Relaxed structures from a DFT study of the aqueous cleavage of the Ge-N bond of Ge(OH)3-NH2 (a cluster model of the oxidised surface of a nitride of Ge) by H2O2 (keeping its O-O bond); 3 further explicit waters

They can include metastable forms and fragments. Learned potentials proposed many of the starting structures.

The reactants' complex (1 Ge, 13 H, 1 N and 8 O atoms, singlet), relaxed in B3LYP-D4 in a continuum of water:
23
pbc="F F F"
O -0.776 1.404 -2.242
Ge 0.235 0.842 -0.886
O 0.266 -0.912 -1.222
O -0.503 1.204 0.694
N 1.965 1.437 -0.753
O 3.309 -0.658 0.504
O 2.214 -1.584 0.676
O -2.992 0.19 0.753
O 0.849 -0.31 2.589
O -2.214 -2.007 -0.679
H -0.964 2.355 -2.199
H 0.946 -1.328 -0.64
H -1.452 0.892 0.736
H 2.034 2.314 -0.229
H 2.401 1.578 -1.668
H 0.21 -0.853 3.076
H 1.722 -1.201 1.461
H -3.624 0.72 0.245
H 2.875 0.125 0.045
H -1.315 -1.686 -0.932
H 0.306 0.258 1.991
H -2.821 -0.614 0.2
H -2.671 -2.165 -1.519

The products' complex (1 Ge, 13 H, 1 N and 8 O atoms, singlet), relaxed in B3LYP-D4 in a continuum of water:
23
pbc="F F F"
O 0.766 -1.375 0.214
Ge -0.752 -0.833 1.062
O 0.144 0.708 1.598
O -1.227 -1.195 2.779
N 1.673 0.673 -1.49
O -1.632 -2.531 0.63
O -1.226 -3.054 -0.661
O -1.94 0.11 0.042
O 2.309 2.139 0.877
O -0.944 1.644 -1.984
H 0.535 -2.165 -0.309
H 3.072 1.834 1.389
H -1.702 -2.04 2.834
H 2.291 0.466 -2.28
H 1.422 -0.196 -0.967
H 0.781 1.111 -1.815
H -1.838 -2.621 -1.283
H -2.622 -0.483 -0.31
H 2.134 1.31 -0.811
H 1.541 1.602 1.209
H -0.372 1.199 2.253
H -1.339 1.124 -1.238
H -1.072 2.573 -1.739

An intermediate (1 Ge, 13 H, 1 N and 8 O atoms, singlet), relaxed in B3LYP-D4 in a continuum of water:
23
pbc="F F F"
O 0.4 0.657 1.459
Ge 1.21 -0.767 0.724
O 0.956 -2.37 1.517
O 2.45 -0.505 -0.567
N 2.745 -0.482 2.049
O -1.327 -1.628 -0.164
O -0.076 -1.102 -0.669
O -2.236 0.817 0.555
O -0.446 0.638 -2.713
O -2.423 2.229 -1.74
H -0.517 0.784 1.126
H 0.153 -2.781 1.157
H 2.072 -0.628 -1.452
H 2.415 -0.538 3.017
H 3.48 -1.186 1.934
H 3.18 0.437 1.926
H -0.305 0.008 -1.959
H -1.809 -0.802 0.105
H -2.965 0.981 1.171
H 0.393 1.114 -2.8
H -1.715 1.687 -2.179
H -3.228 2.058 -2.252
H -2.407 1.379 -0.246

An intermediate (1 Ge, 13 H, 1 N and 8 O atoms, singlet), relaxed in B3LYP-D4 in a continuum of water:
23
pbc="F F F"
O 0.979 1.178 0.373
Ge 1.083 -0.508 0.924
O -0.185 -1.246 1.928
O 2.51 -1.433 0.355
N 2.134 0.045 2.553
O -1.286 -1.801 -0.348
O 0.044 -1.308 -0.706
O -2.947 0.203 -0.207
O -0.285 0.151 -2.843
O -1.19 1.989 -1.094
H 0.189 1.415 -0.173
H -0.847 -1.6 1.262
H 2.298 -1.936 -0.448
H 1.58 0.656 3.162
H 2.419 -0.766 3.111
H 2.985 0.557 2.299
H -0.076 -0.734 -1.536
H -2.302 -0.58 -0.286
H -3.65 0.022 -0.848
H 0.57 0.374 -3.241
H -0.594 0.979 -2.4
H -1.482 2.912 -1.08
H -1.949 1.432 -0.757

An intermediate (1 Ge, 13 H, 1 N and 8 O atoms, singlet), relaxed in B3LYP-D4 in a continuum of water:
23
pbc="F F F"
O -2.107 -0.71 -0.347
Ge -0.686 -0.973 0.861
O 0.517 -1.549 -0.347
O -1.533 -2.193 1.892
N 0.833 -1.113 2.255
O -0.083 -0.248 -2.808
O -1.35 0.424 -2.625
O 1.692 1.636 -2.188
O -0.708 0.795 1.292
O 1.65 1.966 0.515
H -1.665 0.04 -1.752
H 0.259 -1.252 -1.247
H -2.433 -2.36 1.571
H 1.609 -0.487 2.02
H 0.512 -0.865 3.195
H 1.477 2.487 -2.599
H -2.47 -1.552 -0.664
H 0.577 0.475 -2.591
H 1.211 -2.064 2.301
H 0.784 1.612 0.835
H -1.434 1.242 0.827
H 1.678 2.887 0.815
H 1.671 1.806 -1.21

An intermediate (1 Ge, 13 H, 1 N and 8 O atoms, singlet), relaxed in B3LYP-D4 in a continuum of water:
23
pbc="F F F"
O -1.656 -0.082 -0.414
Ge -0.219 -1.04 0.309
O -0.623 -2.464 -0.801
O 1.421 -1.776 0.711
N -1.238 -1.82 1.872
O 0.868 -0.176 -1.564
O -0.115 0.322 -2.496
O 2.208 2.028 -1.11
O 0.263 0.491 1.261
O 0.136 3.009 0.355
H -1.774 0.759 0.053
H -1.466 -2.312 -1.252
H 1.526 -2.621 0.249
H -0.968 -2.795 2.04
H -1.066 -1.296 2.736
H 2.385 2.5 -1.939
H -0.915 0.325 -1.896
H 1.417 0.653 -1.366
H -2.249 -1.807 1.7
H 0.095 2.081 0.716
H 1.13 0.369 1.676
H -0.659 3.102 -0.192
H 1.5 2.55 -0.651

An intermediate (1 Ge, 13 H, 1 N and 8 O atoms, singlet), relaxed in B3LYP-D4 in a continuum of water:
23
pbc="F F F"
O -1.954 -0.1 -0.673
Ge -0.3 -0.676 0.007
O 1.417 -1.158 0.557
O -0.952 -1.399 1.571
N -0.561 -2.425 -1.02
O 0.582 0.1 -1.528
O -0.289 0.909 -2.369
O 1.966 0.59 2.553
O -0.165 1.16 0.987
O 0.137 3.118 -0.812
H -2.337 0.597 -0.121
H 2.067 -0.942 -0.129
H -1.905 -1.244 1.634
H -0.144 -2.381 -1.955
H -0.124 -3.207 -0.524
H 1.735 0.237 3.426
H -1.18 0.681 -1.984
H 1.913 -0.183 1.934
H -1.554 -2.648 -1.134
H 0.014 1.932 0.376
H 0.572 1.131 1.652
H 0.021 2.462 -1.542
H 1.044 3.448 -0.905
